Relaxed structures from a DFT study of these cases:
- bis(ethylbenzene)molybdenum adsorbed on a full inhibitor layer of aniline (bound by aniline → C6H6N* + ½ H2; 4.5 per nm²) on bare TiN(100)
- the reaction Mo(PhEt)2 → C16H19Mo* + H* (by C-H scission, on the surface's metal atoms; Mo(PhEt)2 = bis(ethylbenzene)molybdenum) at a full inhibitor layer of aniline (bound by aniline → C6H6N* + ½ H2; 4.5 per nm²) on bare TiN(100)
- the reaction Mo(PhEt)2 → Mo(PhEt)* + PhEt* (Mo(PhEt)2 = bis(ethylbenzene)molybdenum) at a full inhibitor layer of aniline (bound by aniline → C6H6N* + ½ H2; 4.5 per nm²) on bare TiN(100)
- the reaction [C6H6N]* + Mo(PhEt)2 → [C6H6N]Mo(PhEt)* + PhEt (Mo(PhEt)2 = bis(ethylbenzene)molybdenum) at a full inhibitor layer of aniline (bound by aniline → C6H6N* + ½ H2; 4.5 per nm²) on bare TiN(100)
- bis(ethylbenzene)molybdenum adsorbed on a full inhibitor layer of aniline (bound by aniline → C6H6N* + ½ H2; 4.5 per nm²), less one molecule per cell, on bare TiN(100)
- the reaction Mo(PhEt)2 → C16H19Mo* + H* (by C-H scission, on the surface's metal atoms; Mo(PhEt)2 = bis(ethylbenzene)molybdenum) at a full inhibitor layer of aniline (bound by aniline → C6H6N* + ½ H2; 4.5 per nm²), less one molecule per cell, on bare TiN(100)
- the reaction Mo(PhEt)2 → Mo(PhEt)* + PhEt* (Mo(PhEt)2 = bis(ethylbenzene)molybdenum) at a full inhibitor layer of aniline (bound by aniline → C6H6N* + ½ H2; 4.5 per nm²), less one molecule per cell, on bare TiN(100)
- the reaction [C6H6N]* + Mo(PhEt)2 → [C6H6N]Mo(PhEt)* + PhEt (Mo(PhEt)2 = bis(ethylbenzene)molybdenum) at a full inhibitor layer of aniline (bound by aniline → C6H6N* + ½ H2; 4.5 per nm²), less one molecule per cell, on bare TiN(100)

They can include metastable forms and reference structures, such as a clean host or a free molecule. Learned potentials proposed many of the starting structures, and made any amorphous part.

A slab (C58H62MoN87Ti80), relaxed in r2SCAN+rVV10 with the first 80 atoms held:
288
Lattice="13.3585 0 0 0 13.3585 0 0 0 32.5" pbc="T T F"
N 0 0 6
N 6.679 0 6
Ti 4.676 0.668 6
Ti 11.355 0.668 6
N 2.672 1.336 6
N 9.351 1.336 6
Ti 0.668 2.004 6
Ti 7.347 2.004 6
N 5.343 2.672 6
N 12.023 2.672 6
Ti 3.34 3.34 6
Ti 10.019 3.34 6
N 1.336 4.008 6
N 8.015 4.008 6
Ti 6.011 4.676 6
Ti 12.691 4.676 6
N 4.008 5.343 6
N 10.687 5.343 6
Ti 2.004 6.011 6
Ti 8.683 6.011 6
N 0 6.679 6
N 6.679 6.679 6
Ti 4.676 7.347 6
Ti 11.355 7.347 6
N 2.672 8.015 6
N 9.351 8.015 6
Ti 0.668 8.683 6
Ti 7.347 8.683 6
N 5.343 9.351 6
N 12.023 9.351 6
Ti 3.34 10.019 6
Ti 10.019 10.019 6
N 1.336 10.687 6
N 8.015 10.687 6
Ti 6.011 11.355 6
Ti 12.691 11.355 6
N 4.008 12.023 6
N 10.687 12.023 6
Ti 2.004 12.691 6
Ti 8.683 12.691 6
Ti 0 0 8.112
Ti 6.679 0 8.112
N 4.676 0.668 8.112
N 11.355 0.668 8.112
Ti 2.672 1.336 8.112
Ti 9.351 1.336 8.112
N 0.668 2.004 8.112
N 7.347 2.004 8.112
Ti 5.343 2.672 8.112
Ti 12.023 2.672 8.112
N 3.34 3.34 8.112
N 10.019 3.34 8.112
Ti 1.336 4.008 8.112
Ti 8.015 4.008 8.112
N 6.011 4.676 8.112
N 12.691 4.676 8.112
Ti 4.008 5.343 8.112
Ti 10.687 5.343 8.112
N 2.004 6.011 8.112
N 8.683 6.011 8.112
Ti 0 6.679 8.112
Ti 6.679 6.679 8.112
N 4.676 7.347 8.112
N 11.355 7.347 8.112
Ti 2.672 8.015 8.112
Ti 9.351 8.015 8.112
N 0.668 8.683 8.112
N 7.347 8.683 8.112
Ti 5.343 9.351 8.112
Ti 12.023 9.351 8.112
N 3.34 10.019 8.112
N 10.019 10.019 8.112
Ti 1.336 10.687 8.112
Ti 8.015 10.687 8.112
N 6.011 11.355 8.112
N 12.691 11.355 8.112
Ti 4.008 12.023 8.112
Ti 10.687 12.023 8.112
N 2.004 12.691 8.112
N 8.683 12.691 8.112
N 13.353 0.007 10.246
Ti 4.685 0.655 10.226
Ti 11.344 0.667 10.239
N 2.676 1.333 10.245
N 9.351 1.331 10.239
Ti 0.682 2.025 10.215
Ti 7.362 1.992 10.235
N 5.344 2.677 10.241
N 12.019 2.679 10.244
Ti 3.318 3.347 10.223
Ti 9.992 3.353 10.228
Ti 6.056 4.692 10.229
Ti 12.724 4.687 10.225
N 4.011 5.345 10.243
N 10.688 5.343 10.245
Ti 1.968 6.011 10.226
Ti 8.649 6.006 10.227
Ti 4.705 7.336 10.226
Ti 11.383 7.331 10.222
N 2.682 8.009 10.246
N 9.358 8.01 10.241
Ti 0.674 8.674 10.219
Ti 7.348 8.678 10.235
N 5.338 9.358 10.242
N 12.014 9.353 10.236
Ti 3.308 10.032 10.236
Ti 9.98 10.038 10.223
Ti 12.728 11.343 10.22
Ti 6.053 11.362 10.233
N 4.012 12.02 10.25
N 10.686 12.024 10.245
Ti 1.99 12.685 10.225
Ti 8.644 12.687 10.224
N 6.671 0.004 10.261
N 1.34 4.013 10.251
N 8.018 4 10.26
N 0.001 6.682 10.255
N 6.682 6.685 10.263
N 1.337 10.682 10.252
N 8.014 10.682 10.257
Ti 5.35 2.662 12.219
Ti 12.045 2.659 12.234
Ti 10.697 5.336 12.25
Ti 4.016 5.351 12.234
Ti 2.667 8.016 12.247
Ti 9.35 8.023 12.221
Ti 5.358 9.344 12.227
Ti 12.034 9.357 12.22
Ti 10.687 12.03 12.23
N 4.639 0.672 12.321
Ti 9.342 1.333 12.269
Ti 2.645 1.357 12.272
N 0.655 2.003 12.286
N 7.34 1.993 12.311
N 3.367 3.342 12.334
N 10.042 3.343 12.318
N 6.016 4.675 12.343
N 12.679 4.677 12.332
N 8.706 6.015 12.338
N 4.663 7.352 12.345
N 11.342 7.364 12.326
N 0.669 8.667 12.288
N 7.356 8.679 12.337
N 6.003 11.351 12.343
Ti 3.984 12.03 12.251
N 2.002 12.691 12.332
N 8.687 12.697 12.33
Ti 13.352 13.344 12.252
N 11.359 0.668 12.382
N 2.02 6.023 12.35
N 3.349 10.024 12.358
N 10.031 10.02 12.35
N 12.673 11.363 12.353
Ti 1.385 4.043 12.462
Ti 8.04 4.001 12.492
Ti 6.666 6.666 12.521
Ti 13.324 6.695 12.506
Ti 1.341 10.676 12.48
Ti 6.645 13.338 12.499
Ti 8.05 10.683 12.554
H 10.001 1.958 14.191
H 10.619 6.284 14.333
H 4.79 4.852 14.435
H 3.259 8.944 14.442
N 6.426 0.13 14.479
N 8.05 3.806 14.487
N 1.366 3.949 14.477
N 13.275 6.721 14.499
N 6.685 6.766 14.525
N 1.082 10.498 14.453
N 8.019 10.765 14.518
H 2.956 1.835 14.688
H 10.097 9.074 14.704
H 0.266 11.022 14.749
H 6.932 0.967 14.763
H 0.739 4.682 14.799
H 7.426 11.562 14.764
C 1.908 1.643 14.929
H 7.46 4.496 14.945
H 0.799 7.023 14.91
H 7.358 7.454 14.86
H 5.16 11.151 14.855
C 9.27 1.758 14.975
C 1.019 2.741 15.008
C 11.097 5.902 15.233
H 2.18 12.887 15.172
C 1.49 0.358 15.256
C 8.378 2.798 15.341
C 2.61 8.809 15.304
C 5.039 5.209 15.43
C 1.463 9.624 15.428
C 5.442 13.222 15.404
H 10.071 13.18 15.423
C 12.459 6.188 15.463
C 4.847 11.948 15.525
C 13.093 2.508 15.55
C 6.049 6.183 15.589
C 9.576 9.258 15.641
C 0.189 0.136 15.704
H 12.412 3.345 15.677
C 8.478 10.143 15.652
C 9.426 0.625 15.768
C 12.698 1.228 15.891
H 9.243 5.216 16.025
H 13.224 12.503 15.998
H 5.427 1.86 16.209
C 10.294 5.364 16.229
H 3.937 7.419 16.241
C 5.03 0.857 16.318
H 11.71 1.078 16.307
H 3.586 3.935 16.335
C 3.033 8.001 16.354
C 4.381 4.652 16.517
C 7.823 2.719 16.641
C 0.73 9.517 16.631
C 3.997 11.661 16.592
C 12.963 5.884 16.748
H 13.166 10.082 16.732
H 3.605 10.657 16.698
H 10.92 8.044 16.781
C 10.054 8.693 16.818
C 6.39 6.532 16.918
C 7.862 10.393 16.9
H 7.002 11.055 16.93
C 8.781 0.519 16.99
H 7.186 3.53 16.984
H 0.65 6.087 16.951
H 7.169 7.272 17.079
C 4.167 0.567 17.357
C 8.023 1.605 17.436
C 10.814 5.059 17.48
C 3.663 12.637 17.522
C 2.332 7.965 17.554
H 8.872 12.977 17.583
C 12.158 5.334 17.729
C 1.168 8.724 17.675
C 4.722 5.021 17.814
H 3.881 1.36 18.042
C 5.737 5.961 17.997
C 9.437 8.955 18.036
H 0.722 11.88 18.044
H 1.263 1.904 18.118
C 8.328 9.8 18.06
H 11.62 12.354 18.115
H 10.174 4.636 18.245
H 3.002 12.41 18.349
H 7.541 1.56 18.408
H 12.201 2.428 18.353
H 2.681 7.342 18.368
H 0.585 8.688 18.589
H 4.204 4.592 18.663
H 12.594 5.106 18.696
H 9.812 8.502 18.947
H 6.021 6.263 19
H 7.816 9.998 18.996
C 0.198 11.892 18.99
C 12.168 12.17 19.034
C 0.826 1.993 19.107
C 12.805 2.286 19.241
H 9.798 0.04 19.718
H 10.235 2.526 19.694
H 9.515 11.676 19.674
H 2.668 1.546 20.176
H 1.978 11.467 20.158
C 0.914 11.668 20.19
Mo 13.236 0.332 20.335
C 1.617 1.79 20.268
C 11.469 12.214 20.275
C 9.983 12.47 20.267
H 10.983 4.852 20.401
C 12.189 2.358 20.518
C 10.732 2.704 20.653
C 10.519 4.152 21.097
H 9.455 4.39 21.154
H 10.265 2.032 21.38
C 0.238 11.729 21.433
C 12.204 11.993 21.468
H 8.257 12.767 21.524
C 1.022 1.88 21.551
C 9.318 12.537 21.633
C 12.994 2.149 21.674
H 10.958 4.325 22.082
H 9.398 11.587 22.165
H 9.762 13.312 22.261
H 1.619 1.704 22.438
H 0.783 11.575 22.356
H 11.702 12.044 22.426
H 12.537 2.188 22.657

A slab (C58H62MoN87Ti80), relaxed in r2SCAN+rVV10 with the first 80 atoms held:
288
Lattice="13.3585 0 0 0 13.3585 0 0 0 32.5" pbc="T T F"
N 0 0 6
N 6.679 0 6
Ti 4.676 0.668 6
Ti 11.355 0.668 6
N 2.672 1.336 6
N 9.351 1.336 6
Ti 0.668 2.004 6
Ti 7.347 2.004 6
N 5.343 2.672 6
N 12.023 2.672 6
Ti 3.34 3.34 6
Ti 10.019 3.34 6
N 1.336 4.008 6
N 8.015 4.008 6
Ti 6.011 4.676 6
Ti 12.691 4.676 6
N 4.008 5.343 6
N 10.687 5.343 6
Ti 2.004 6.011 6
Ti 8.683 6.011 6
N 0 6.679 6
N 6.679 6.679 6
Ti 4.676 7.347 6
Ti 11.355 7.347 6
N 2.672 8.015 6
N 9.351 8.015 6
Ti 0.668 8.683 6
Ti 7.347 8.683 6
N 5.343 9.351 6
N 12.023 9.351 6
Ti 3.34 10.019 6
Ti 10.019 10.019 6
N 1.336 10.687 6
N 8.015 10.687 6
Ti 6.011 11.355 6
Ti 12.691 11.355 6
N 4.008 12.023 6
N 10.687 12.023 6
Ti 2.004 12.691 6
Ti 8.683 12.691 6
Ti 0 0 8.112
Ti 6.679 0 8.112
N 4.676 0.668 8.112
N 11.355 0.668 8.112
Ti 2.672 1.336 8.112
Ti 9.351 1.336 8.112
N 0.668 2.004 8.112
N 7.347 2.004 8.112
Ti 5.343 2.672 8.112
Ti 12.023 2.672 8.112
N 3.34 3.34 8.112
N 10.019 3.34 8.112
Ti 1.336 4.008 8.112
Ti 8.015 4.008 8.112
N 6.011 4.676 8.112
N 12.691 4.676 8.112
Ti 4.008 5.343 8.112
Ti 10.687 5.343 8.112
N 2.004 6.011 8.112
N 8.683 6.011 8.112
Ti 0 6.679 8.112
Ti 6.679 6.679 8.112
N 4.676 7.347 8.112
N 11.355 7.347 8.112
Ti 2.672 8.015 8.112
Ti 9.351 8.015 8.112
N 0.668 8.683 8.112
N 7.347 8.683 8.112
Ti 5.343 9.351 8.112
Ti 12.023 9.351 8.112
N 3.34 10.019 8.112
N 10.019 10.019 8.112
Ti 1.336 10.687 8.112
Ti 8.015 10.687 8.112
N 6.011 11.355 8.112
N 12.691 11.355 8.112
Ti 4.008 12.023 8.112
Ti 10.687 12.023 8.112
N 2.004 12.691 8.112
N 8.683 12.691 8.112
Ti 4.684 0.664 10.226
Ti 11.346 0.656 10.225
N 2.681 1.341 10.246
N 9.353 1.33 10.229
Ti 0.686 2.005 10.206
Ti 7.36 2.003 10.243
N 5.345 2.683 10.244
N 12.02 2.674 10.23
Ti 9.99 3.348 10.206
Ti 3.342 3.39 10.236
N 1.337 4.007 10.209
Ti 12.715 4.691 10.215
N 10.681 5.345 10.236
Ti 1.997 6.008 10.248
Ti 8.633 6.001 10.227
Ti 4.694 7.295 10.239
Ti 11.384 7.337 10.227
N 2.684 8.009 10.243
N 9.356 8.009 10.237
Ti 0.67 8.671 10.223
Ti 7.341 8.679 10.228
N 5.333 9.353 10.246
N 12.014 9.351 10.236
Ti 3.304 10.033 10.229
Ti 9.976 10.041 10.222
Ti 12.735 11.335 10.224
Ti 6.056 11.373 10.242
N 4.014 12.021 10.247
N 10.689 12.02 10.244
Ti 1.992 12.676 10.222
Ti 8.646 12.689 10.226
N 13.357 13.356 10.238
N 6.674 0.011 10.272
N 8.008 4.005 10.266
Ti 6.025 4.702 10.26
N 4.009 5.345 10.273
N 0.006 6.68 10.258
N 6.676 6.683 10.289
N 1.337 10.679 10.256
N 8.011 10.687 10.257
Ti 9.388 1.343 12.248
Ti 12.025 2.648 12.208
Ti 5.343 2.68 12.229
Ti 10.698 5.331 12.219
Ti 2.667 8.013 12.231
Ti 9.353 8.013 12.216
Ti 12.034 9.35 12.224
Ti 5.352 9.366 12.219
Ti 3.983 12.036 12.236
Ti 10.696 12.024 12.232
Ti 0.002 13.356 12.242
N 4.641 0.676 12.312
Ti 2.66 1.342 12.267
N 0.656 1.994 12.274
N 7.348 2.019 12.308
N 3.341 3.34 12.333
N 10.052 3.326 12.289
Ti 1.314 4.01 12.268
N 12.667 4.662 12.331
N 8.701 6.007 12.334
N 0.669 8.673 12.282
N 7.349 8.698 12.28
N 3.341 10.025 12.348
N 10.019 10.018 12.318
N 2.002 12.696 12.342
N 8.703 12.701 12.32
N 11.367 0.66 12.366
N 6.019 4.684 12.412
N 2.01 6.015 12.361
N 4.654 7.353 12.362
N 11.348 7.351 12.369
N 6.007 11.361 12.412
N 12.68 11.351 12.369
Ti 6.642 0.001 12.505
Ti 8.056 3.99 12.506
Ti 13.32 6.678 12.51
Ti 1.337 10.664 12.518
Ti 8.05 10.683 12.546
Ti 3.964 5.333 12.601
Ti 6.684 6.671 12.572
H 8.805 1.19 14.256
H 7.057 8.204 14.4
H 3.4 9.023 14.387
N 6.566 0.463 14.473
N 1.27 3.886 14.461
N 8.427 3.885 14.48
N 0.134 6.723 14.505
N 6.858 7.213 14.537
H 10.545 9.48 14.485
N 1.175 10.504 14.517
N 8.147 10.694 14.532
H 6.949 1.397 14.576
H 2.14 4.406 14.643
H 4.844 5.94 14.728
H 10.829 6.412 14.685
H 1.103 6.923 14.742
H 3.47 2.511 14.791
H 0.471 4.426 14.783
H 0.347 10.994 14.846
C 1.331 2.557 14.915
H 8.32 4.795 14.919
C 4.082 5.154 14.853
H 7.309 11.147 14.893
C 9.423 1.71 14.991
C 2.577 1.928 14.974
H 4.68 4.237 14.973
H 5.201 11.577 15.02
C 0.174 1.85 15.232
H 12.562 2.342 15.206
C 9.178 3.071 15.286
C 2.669 0.618 15.426
C 3 9.15 15.386
C 10.357 10.066 15.374
H 3.643 0.162 15.545
C 9.105 10.691 15.528
C 11.324 6.658 15.62
C 12.717 6.853 15.635
C 1.839 9.934 15.567
H 10.263 13.201 15.604
C 0.278 0.529 15.659
C 6.224 13.352 15.71
C 10.153 0.894 15.848
C 1.524 13.284 15.786
H 6.585 4.865 15.893
C 6.988 6.985 15.891
C 5.519 12.145 15.893
H 12.739 13.348 15.941
H 2.599 6.191 16.12
C 3.422 5.481 16.235
H 12.242 9.565 16.226
H 1.622 12.293 16.193
H 4.609 8.069 16.27
H 7.302 9.07 16.322
C 11.316 10.109 16.373
C 9.739 3.555 16.49
C 6.879 5.715 16.493
C 3.7 8.628 16.459
H 9.492 6.716 16.713
C 7.269 8.075 16.748
H 7.144 1.64 16.758
H 9.575 4.588 16.758
H 4.176 6.002 16.836
C 10.568 6.825 16.768
C 8.852 11.299 16.776
C 6.587 0.714 16.873
C 13.304 7.194 16.873
H 1.015 7.369 16.916
C 1.422 10.132 16.906
C 10.679 1.394 17.03
H 0.83 4.851 17.027
H 7.889 11.759 16.952
C 2.939 4.324 17.082
H 0.527 10.715 17.094
C 5.21 11.684 17.164
C 10.46 2.736 17.338
H 4.661 10.759 17.269
C 1.558 4.121 17.362
H 4.929 3.578 17.482
C 3.869 3.41 17.636
C 11.068 10.762 17.575
H 11.227 0.747 17.703
C 7.173 5.542 17.84
C 3.274 8.843 17.766
C 9.815 11.336 17.771
C 1.111 2.956 18.041
C 11.161 7.163 17.979
C 12.539 7.344 18.016
C 2.128 9.605 17.974
C 6.295 0.231 18.135
C 7.551 7.893 18.089
H 0.05 2.796 18.194
H 10.85 3.157 18.26
H 7.122 4.544 18.264
C 5.602 12.39 18.297
C 3.436 2.264 18.351
H 11.814 10.773 18.362
C 2.053 2.018 18.518
C 7.544 6.615 18.643
H 3.85 8.462 18.599
H 4.161 1.561 18.737
H 7.807 8.758 18.692
H 9.577 11.826 18.709
H 10.551 7.311 18.861
H 13.028 7.64 18.939
H 6.615 0.797 19.004
H 1.776 9.795 18.983
H 1.72 1.137 19.054
H 4.828 6.75 19.307
H 5.369 12.012 19.285
Mo 2.512 4.074 19.395
H 7.798 6.464 19.684
H 2.213 7.084 19.705
H 0.152 5.763 20.233
C 2.293 6.156 20.261
C 4.806 6.48 20.365
H 5.678 5.843 20.526
C 1.121 5.411 20.562
C 3.572 5.682 20.656
H 5.82 8.297 20.97
H 4.059 8.399 21.064
C 4.916 7.739 21.223
C 1.225 4.182 21.258
C 3.663 4.434 21.327
H 0.334 3.599 21.458
C 2.496 3.68 21.626
H 4.638 4.053 21.608
H 2.578 2.725 22.129
H 4.949 7.491 22.286

A slab (C42H42N87Ti80), relaxed in r2SCAN+rVV10 with the first 80 atoms held:
251
Lattice="13.3585 0 0 0 13.3585 0 0 0 27.5" pbc="T T F"
N 0 0 6
N 6.679 0 6
Ti 4.676 0.668 6
Ti 11.355 0.668 6
N 2.672 1.336 6
N 9.351 1.336 6
Ti 0.668 2.004 6
Ti 7.347 2.004 6
N 5.343 2.672 6
N 12.023 2.672 6
Ti 3.34 3.34 6
Ti 10.019 3.34 6
N 1.336 4.008 6
N 8.015 4.008 6
Ti 6.011 4.676 6
Ti 12.691 4.676 6
N 4.008 5.343 6
N 10.687 5.343 6
Ti 2.004 6.011 6
Ti 8.683 6.011 6
N 0 6.679 6
N 6.679 6.679 6
Ti 4.676 7.347 6
Ti 11.355 7.347 6
N 2.672 8.015 6
N 9.351 8.015 6
Ti 0.668 8.683 6
Ti 7.347 8.683 6
N 5.343 9.351 6
N 12.023 9.351 6
Ti 3.34 10.019 6
Ti 10.019 10.019 6
N 1.336 10.687 6
N 8.015 10.687 6
Ti 6.011 11.355 6
Ti 12.691 11.355 6
N 4.008 12.023 6
N 10.687 12.023 6
Ti 2.004 12.691 6
Ti 8.683 12.691 6
Ti 0 0 8.112
Ti 6.679 0 8.112
N 4.676 0.668 8.112
N 11.355 0.668 8.112
Ti 2.672 1.336 8.112
Ti 9.351 1.336 8.112
N 0.668 2.004 8.112
N 7.347 2.004 8.112
Ti 5.343 2.672 8.112
Ti 12.023 2.672 8.112
N 3.34 3.34 8.112
N 10.019 3.34 8.112
Ti 1.336 4.008 8.112
Ti 8.015 4.008 8.112
N 6.011 4.676 8.112
N 12.691 4.676 8.112
Ti 4.008 5.343 8.112
Ti 10.687 5.343 8.112
N 2.004 6.011 8.112
N 8.683 6.011 8.112
Ti 0 6.679 8.112
Ti 6.679 6.679 8.112
N 4.676 7.347 8.112
N 11.355 7.347 8.112
Ti 2.672 8.015 8.112
Ti 9.351 8.015 8.112
N 0.668 8.683 8.112
N 7.347 8.683 8.112
Ti 5.343 9.351 8.112
Ti 12.023 9.351 8.112
N 3.34 10.019 8.112
N 10.019 10.019 8.112
Ti 1.336 10.687 8.112
Ti 8.015 10.687 8.112
N 6.011 11.355 8.112
N 12.691 11.355 8.112
Ti 4.008 12.023 8.112
Ti 10.687 12.023 8.112
N 2.004 12.691 8.112
N 8.683 12.691 8.112
N -0.001 0.006 10.241
Ti 4.698 0.648 10.234
Ti 11.372 0.663 10.236
N 2.678 1.33 10.248
N 9.357 1.331 10.244
Ti 0.673 2.022 10.222
Ti 7.348 1.99 10.22
N 5.34 2.675 10.241
N 12.014 2.679 10.249
Ti 3.323 3.342 10.226
N 1.34 4.011 10.249
Ti 6.059 4.685 10.227
Ti 12.712 4.676 10.236
N 4.01 5.343 10.243
N 10.68 5.345 10.248
Ti 1.961 6.012 10.22
Ti 8.642 6.007 10.232
Ti 4.707 7.335 10.222
Ti 11.378 7.324 10.224
N 2.68 8.009 10.232
N 9.356 8.011 10.248
Ti 0.674 8.684 10.222
Ti 7.345 8.687 10.227
N 5.335 9.36 10.239
N 12.016 9.351 10.241
Ti 3.307 10.032 10.224
Ti 9.989 10.037 10.215
Ti 12.734 11.348 10.228
Ti 6.051 11.364 10.223
N 4.009 12.021 10.247
N 10.69 12.022 10.246
Ti 1.977 12.686 10.238
Ti 8.642 12.678 10.225
N 6.676 -0.001 10.255
Ti 9.994 3.366 10.253
N 8.018 4 10.265
N 6.679 6.687 10.256
N 13.354 6.683 10.252
N 1.339 10.683 10.256
N 8.015 10.683 10.259
Ti 9.356 1.338 12.227
Ti 5.341 2.652 12.223
Ti 4.019 5.342 12.229
Ti 2.658 8.009 12.223
Ti 9.351 8.031 12.236
Ti 5.345 9.348 12.221
Ti 12.035 9.352 12.228
Ti 4.001 12.027 12.24
Ti 10.694 12.01 12.238
Ti 2.647 1.364 12.271
N 0.661 2.002 12.265
N 7.35 1.98 12.273
Ti 12.046 2.663 12.271
N 3.365 3.343 12.345
N 5.992 4.673 12.317
N 12.683 4.671 12.327
Ti 10.666 5.359 12.268
N 2.014 6.028 12.341
N 8.686 6.017 12.337
N 4.666 7.355 12.349
N 11.337 7.358 12.323
N 0.671 8.681 12.304
N 7.343 8.694 12.307
N 3.352 10.013 12.343
N 10.048 10.018 12.324
N 5.993 11.343 12.337
N 2.013 12.682 12.331
N 8.698 12.694 12.349
Ti 13.353 13.347 12.297
N 4.669 0.668 12.371
N 11.34 0.661 12.35
N 10.015 3.336 12.403
Ti 1.394 4.051 12.42
N 12.685 11.351 12.363
Ti 8.003 3.983 12.502
Ti 6.668 6.708 12.523
Ti 13.322 6.668 12.486
Ti 1.36 10.665 12.524
Ti 8.049 10.691 12.533
Ti 6.655 13.357 12.555
H 11.045 5.1 14.418
H 2.893 8.364 14.412
N 6.772 0.003 14.515
N 7.563 3.825 14.467
N 1.424 4.143 14.533
N 6.724 6.733 14.492
N 13.186 6.759 14.462
H 5.417 9.098 14.498
N 8.175 10.461 14.481
N 1.347 10.587 14.518
H 6.611 4.16 14.591
H 10.078 12.386 14.588
H 0.74 4.886 14.714
H 4.115 13.17 14.709
H 7.755 0.075 14.772
H 7.308 5.952 14.79
H 7.466 9.799 14.792
C 13.319 0.285 14.876
C 1.342 0.526 14.941
C 1.841 1.815 14.938
H 9.944 2.76 14.922
C 0.953 2.932 14.877
H 0.597 7.292 14.866
H 0.776 11.336 14.89
C 12.447 1.379 15.035
H 2.907 2.009 15.023
H 12.908 12.643 14.952
H 2.019 13.042 14.97
H 11.384 1.188 15.122
C 12.918 2.672 15.079
H 12.248 3.511 15.246
C 11.005 5.91 15.154
C 12.131 6.735 15.34
C 2.414 8.564 15.368
C 5.661 8.692 15.48
C 8.976 10.78 15.543
C 9.972 11.776 15.488
C 7.958 3.175 15.612
C 6.301 7.446 15.583
C 1.691 9.756 15.551
C 4.644 12.983 15.64
C 6.048 13.078 15.646
C 9.256 2.652 15.756
H 9.098 5.28 15.879
C 9.937 5.94 16.046
H 3.215 6.774 16.219
C 2.657 7.684 16.413
C 12.147 7.549 16.489
H 4.824 10.395 16.461
H 6.076 3.463 16.624
C 5.305 9.435 16.593
C 10.722 12.093 16.617
H 11.465 12.876 16.567
C 7.092 3.091 16.723
H 13.009 8.179 16.663
H 8.037 9.347 16.845
C 8.791 10.122 16.779
H 2.864 12.663 16.797
C 3.944 12.729 16.814
C 6.512 6.956 16.892
C 1.31 10.06 16.878
C 6.707 12.885 16.877
H 7.788 12.961 16.908
C 9.676 2.13 16.973
H 6.979 5.982 17.011
H 10.695 1.78 17.083
H 0.763 10.981 17.062
C 9.97 6.762 17.161
C 11.095 7.552 17.382
C 2.234 7.985 17.7
C 10.508 11.448 17.827
C 7.52 2.559 17.925
H 9.138 6.779 17.853
C 5.55 8.945 17.868
C 1.585 9.198 17.924
C 9.527 10.461 17.894
C 6.143 7.691 18.005
C 4.611 12.549 18.02
C 6.001 12.625 18.036
C 8.821 2.082 18.067
H 11.15 8.19 18.256
H 2.431 7.302 18.516
H 5.27 9.528 18.736
H 11.088 11.718 18.7
H 6.828 2.507 18.758
H 9.335 9.945 18.829
H 1.268 9.465 18.926
H 4.054 12.344 18.926
H 9.16 1.672 19.009
H 6.325 7.28 18.992
H 6.546 12.48 18.962
